Relaxed structures from a DFT study of these cases:
- the reaction Ru* + HCOOH(g) → Ru(HCOO)* + 0.5 H2(g) at the added Ru atom (originally bonded to 3 Ru) on Ru(0001) with an adatom
- the reaction Ru* + HCOOH(g) → Ru(HCOO)(g) + 0.5 H2(g) at the added Ru atom (originally bonded to 3 Ru) on Ru(0001) with an adatom
- the reaction Ru(HCOO)* → Ru(HCOO)(g) at the added Ru atom (originally bonded to 3 Ru) on Ru(0001) with an adatom
- the etch reaction Ru(s) + HCOOH(g) → Ru(HCOO)(g) + 0.5 H2(g) of bulk Ru (P63/mmc)
- the added Ru atom (originally bonded to 3 Ru) carrying 1 HCOO on Ru(0001) with an adatom

They can include metastable forms and reference structures, such as a clean host or a free molecule. Learned potentials proposed many of the starting structures, and made any amorphous part.

A slab (1 C, 1 H, 2 O and 76 Ru atoms, net moment 0.7 μB), relaxed in r2SCAN+rVV10 with the first 25 atoms held:
80
Lattice="13.485 0 0 6.7425 11.6784 0 0 0 25" pbc="T T F"
Ru 0 0 6
Ru 2.697 0 6
Ru 5.394 0 6
Ru 8.091 0 6
Ru 10.788 0 6
Ru 1.349 2.336 6
Ru 4.045 2.336 6
Ru 6.742 2.336 6
Ru 9.44 2.336 6
Ru 12.137 2.336 6
Ru 2.697 4.671 6
Ru 5.394 4.671 6
Ru 8.091 4.671 6
Ru 10.788 4.671 6
Ru 13.485 4.671 6
Ru 4.045 7.007 6
Ru 6.742 7.007 6
Ru 9.44 7.007 6
Ru 12.137 7.007 6
Ru 14.834 7.007 6
Ru 5.394 9.343 6
Ru 8.091 9.343 6
Ru 10.788 9.343 6
Ru 13.485 9.343 6
Ru 16.182 9.343 6
Ru 8.091 1.556 8.049
Ru 10.787 1.558 8.047
Ru 13.484 1.557 8.049
Ru 4.045 3.893 8.047
Ru 5.393 6.232 8.048
Ru 8.079 6.233 8.043
Ru 10.787 6.225 8.05
Ru 13.496 6.233 8.044
Ru 16.181 6.232 8.048
Ru 17.53 8.568 8.049
Ru 8.089 10.901 8.048
Ru 13.486 10.901 8.048
Ru 2.696 1.558 8.056
Ru 5.393 1.557 8.056
Ru 6.741 3.893 8.057
Ru 9.442 3.886 8.052
Ru 12.133 3.887 8.052
Ru 14.833 3.893 8.057
Ru 6.739 8.566 8.051
Ru 9.433 8.569 8.052
Ru 12.142 8.569 8.052
Ru 14.835 8.566 8.051
Ru 10.787 10.899 8.061
Ru 16.183 10.899 8.051
Ru 18.878 10.899 8.051
Ru 2.685 0.02 10.098
Ru 5.406 0.021 10.098
Ru 8.095 -0.001 10.105
Ru 13.48 -0.001 10.105
Ru 4.046 2.341 10.104
Ru 6.747 2.337 10.105
Ru 9.433 2.333 10.106
Ru 12.143 2.334 10.106
Ru 14.829 2.337 10.105
Ru 5.394 4.679 10.102
Ru 8.075 4.661 10.111
Ru 13.501 4.66 10.111
Ru 16.183 4.679 10.102
Ru 6.74 7.004 10.102
Ru 14.837 7.003 10.103
Ru 17.531 7.01 10.102
Ru 9.324 7.06 10.137
Ru 12.251 7.06 10.137
Ru 8.062 9.349 10.099
Ru 13.514 9.348 10.099
Ru 16.184 9.348 10.101
Ru 18.877 9.348 10.101
Ru 17.531 11.672 10.098
Ru 10.788 4.526 10.165
Ru 10.788 9.363 10.164
Ru 10.786 6.363 11.809
O 10.792 9.594 12.305
C 10.793 8.881 13.333
O 10.792 7.616 13.423
H 10.796 9.415 14.294

A slab (1 C, 1 H, 2 O and 76 Ru atoms, net moment 0.6 μB), relaxed in r2SCAN+rVV10 with the first 25 atoms held:
80
Lattice="13.485 0 0 6.7425 11.6784 0 0 0 25" pbc="T T F"
Ru 0 0 6
Ru 2.697 0 6
Ru 5.394 0 6
Ru 8.091 0 6
Ru 10.788 0 6
Ru 1.349 2.336 6
Ru 4.045 2.336 6
Ru 6.742 2.336 6
Ru 9.44 2.336 6
Ru 12.137 2.336 6
Ru 2.697 4.671 6
Ru 5.394 4.671 6
Ru 8.091 4.671 6
Ru 10.788 4.671 6
Ru 13.485 4.671 6
Ru 4.045 7.007 6
Ru 6.742 7.007 6
Ru 9.44 7.007 6
Ru 12.137 7.007 6
Ru 14.834 7.007 6
Ru 5.394 9.343 6
Ru 8.091 9.343 6
Ru 10.788 9.343 6
Ru 13.485 9.343 6
Ru 16.182 9.343 6
Ru 10.788 1.557 8.038
Ru 4.045 3.89 8.05
Ru 5.39 6.23 8.048
Ru 8.078 6.234 8.032
Ru 13.498 6.234 8.032
Ru 16.186 6.23 8.048
Ru 6.736 8.565 8.044
Ru 9.43 8.565 8.048
Ru 12.146 8.565 8.048
Ru 14.839 8.565 8.044
Ru 2.697 1.556 8.05
Ru 5.393 1.556 8.05
Ru 8.091 1.557 8.068
Ru 13.485 1.557 8.068
Ru 6.739 3.891 8.055
Ru 9.446 3.892 8.053
Ru 12.129 3.892 8.053
Ru 14.836 3.891 8.055
Ru 10.788 6.235 8.098
Ru 17.53 8.566 8.051
Ru 8.088 10.901 8.05
Ru 10.788 10.893 8.059
Ru 13.488 10.901 8.05
Ru 16.182 10.901 8.051
Ru 18.879 10.901 8.051
Ru 1.357 2.334 10.105
Ru 4.045 2.328 10.105
Ru 6.734 2.334 10.105
Ru 9.408 2.33 10.097
Ru 12.169 2.33 10.096
Ru 2.701 4.675 10.102
Ru 5.39 4.675 10.102
Ru 8.05 4.672 10.097
Ru 13.525 4.671 10.097
Ru 6.727 7.007 10.101
Ru 14.85 7.007 10.101
Ru 17.53 7.01 10.103
Ru 8.083 9.344 10.104
Ru 10.788 9.341 10.127
Ru 13.492 9.344 10.104
Ru 16.189 9.348 10.101
Ru 18.872 9.349 10.101
Ru 6.739 11.674 10.107
Ru 9.441 11.667 10.104
Ru 12.135 11.666 10.104
Ru 14.837 11.674 10.107
Ru 17.531 11.658 10.095
Ru 10.788 4.579 10.173
Ru 9.303 7.07 10.151
Ru 12.274 7.07 10.151
Ru 10.788 6.529 11.874
O 10.776 3.383 12.05
C 10.775 3.928 13.187
O 10.782 5.17 13.396
H 10.767 3.271 14.064

A slab (1 C, 1 H, 2 O and 76 Ru atoms, net moment 1.4 μB), relaxed in r2SCAN+rVV10 with the first 25 atoms held:
80
Lattice="13.485 0 0 6.7425 11.6784 0 0 0 25" pbc="T T F"
Ru 0 0 6
Ru 2.697 0 6
Ru 5.394 0 6
Ru 8.091 0 6
Ru 10.788 0 6
Ru 1.349 2.336 6
Ru 4.045 2.336 6
Ru 6.742 2.336 6
Ru 9.44 2.336 6
Ru 12.137 2.336 6
Ru 2.697 4.671 6
Ru 5.394 4.671 6
Ru 8.091 4.671 6
Ru 10.788 4.671 6
Ru 13.485 4.671 6
Ru 4.045 7.007 6
Ru 6.742 7.007 6
Ru 9.44 7.007 6
Ru 12.137 7.007 6
Ru 14.834 7.007 6
Ru 5.394 9.343 6
Ru 8.091 9.343 6
Ru 10.788 9.343 6
Ru 13.485 9.343 6
Ru 16.182 9.343 6
Ru 10.789 1.559 8.05
Ru 9.446 3.891 8.05
Ru 8.064 6.223 8.019
Ru 13.494 6.231 8.049
Ru 16.181 6.231 8.049
Ru 9.431 8.583 8.037
Ru 12.153 8.564 8.049
Ru 14.838 8.566 8.046
Ru 13.49 10.903 8.05
Ru 2.698 1.555 8.057
Ru 5.394 1.556 8.05
Ru 8.092 1.558 8.051
Ru 13.484 1.558 8.058
Ru 4.047 3.892 8.051
Ru 6.742 3.89 8.059
Ru 12.132 3.889 8.06
Ru 14.835 3.892 8.056
Ru 5.393 6.23 8.056
Ru 10.795 6.222 8.056
Ru 6.745 8.571 8.054
Ru 17.534 8.566 8.056
Ru 8.089 10.894 8.063
Ru 10.788 10.901 8.058
Ru 16.185 10.9 8.052
Ru 18.881 10.899 8.05
Ru 2.706 0.016 10.104
Ru 8.098 0.005 10.104
Ru 13.475 0.014 10.106
Ru 4.045 2.334 10.107
Ru 6.745 2.334 10.105
Ru 9.441 2.339 10.105
Ru 12.133 2.341 10.111
Ru 14.831 2.339 10.105
Ru 5.397 4.675 10.106
Ru 8.073 4.656 10.108
Ru 13.505 4.661 10.116
Ru 16.181 4.676 10.104
Ru 4.045 7.007 10.104
Ru 6.731 6.983 10.092
Ru 9.356 7.027 10.06
Ru 14.832 7.009 10.107
Ru 16.194 9.346 10.102
Ru 18.862 9.346 10.1
Ru 10.822 9.354 10.101
Ru 13.5 9.356 10.104
Ru 12.142 11.676 10.105
Ru 17.532 11.675 10.101
Ru 10.792 4.598 10.173
Ru 12.243 7.062 10.154
Ru 8.123 9.319 10.162
Ru 10.685 6.481 11.883
O 8.293 9.093 12.309
O 9.676 7.56 13.292
C 8.82 8.502 13.273
H 8.504 8.837 14.272

A slab (1 C, 1 H, 2 O and 76 Ru atoms), relaxed in r2SCAN+rVV10 with the first 25 atoms held:
80
Lattice="13.485 0 0 6.7425 11.6784 0 0 0 25" pbc="T T F"
Ru 0 0 6
Ru 2.697 0 6
Ru 5.394 0 6
Ru 8.091 0 6
Ru 10.788 0 6
Ru 1.349 2.336 6
Ru 4.045 2.336 6
Ru 6.742 2.336 6
Ru 9.44 2.336 6
Ru 12.137 2.336 6
Ru 2.697 4.671 6
Ru 5.394 4.671 6
Ru 8.091 4.671 6
Ru 10.788 4.671 6
Ru 13.485 4.671 6
Ru 4.045 7.007 6
Ru 6.742 7.007 6
Ru 9.44 7.007 6
Ru 12.137 7.007 6
Ru 14.834 7.007 6
Ru 5.394 9.343 6
Ru 8.091 9.343 6
Ru 10.788 9.343 6
Ru 13.485 9.343 6
Ru 16.182 9.343 6
Ru 10.788 1.559 8.049
Ru 8.083 6.233 8.033
Ru 13.493 6.233 8.033
Ru 6.739 8.565 8.047
Ru 14.837 8.565 8.047
Ru 2.698 1.555 8.05
Ru 5.393 1.555 8.05
Ru 8.092 1.558 8.05
Ru 13.484 1.558 8.05
Ru 4.045 3.892 8.052
Ru 6.74 3.892 8.059
Ru 9.442 3.887 8.054
Ru 12.134 3.887 8.054
Ru 14.836 3.892 8.059
Ru 5.392 6.23 8.051
Ru 10.788 6.228 8.057
Ru 16.184 6.23 8.051
Ru 9.429 8.565 8.053
Ru 12.147 8.565 8.053
Ru 17.531 8.567 8.051
Ru 8.089 10.899 8.052
Ru 10.788 10.894 8.059
Ru 13.487 10.899 8.052
Ru 16.182 10.9 8.051
Ru 18.879 10.9 8.051
Ru 8.094 0.003 10.104
Ru 13.482 0.003 10.104
Ru 1.347 2.334 10.104
Ru 4.045 2.332 10.106
Ru 6.744 2.334 10.104
Ru 9.436 2.342 10.106
Ru 12.14 2.342 10.106
Ru 10.788 4.576 10.14
Ru 2.701 4.674 10.105
Ru 5.39 4.674 10.105
Ru 8.072 4.666 10.106
Ru 13.504 4.666 10.106
Ru 6.733 7.008 10.102
Ru 14.843 7.008 10.102
Ru 17.531 7.011 10.104
Ru 8.08 9.349 10.106
Ru 13.496 9.349 10.106
Ru 16.186 9.348 10.101
Ru 18.875 9.348 10.101
Ru 10.788 9.351 10.124
Ru 9.44 11.67 10.104
Ru 12.136 11.67 10.104
Ru 17.531 11.673 10.099
Ru 9.332 7.053 10.153
Ru 12.244 7.053 10.153
Ru 10.788 6.43 11.878
O 10.786 5.006 13.499
O 10.787 7.153 13.874
C 10.786 5.969 14.317
H 10.785 5.781 15.398

A molecule (1 C, 1 H, 2 O and 1 Ru atoms, net moment 3 μB), relaxed in r2SCAN+rVV10:
5
pbc="F F F"
Ru 0.711 -1.435 1.192
O 0.932 -0.131 -0.576
C -0.189 0.383 -0.318
O -0.872 0.011 0.675
H -0.582 1.173 -0.973
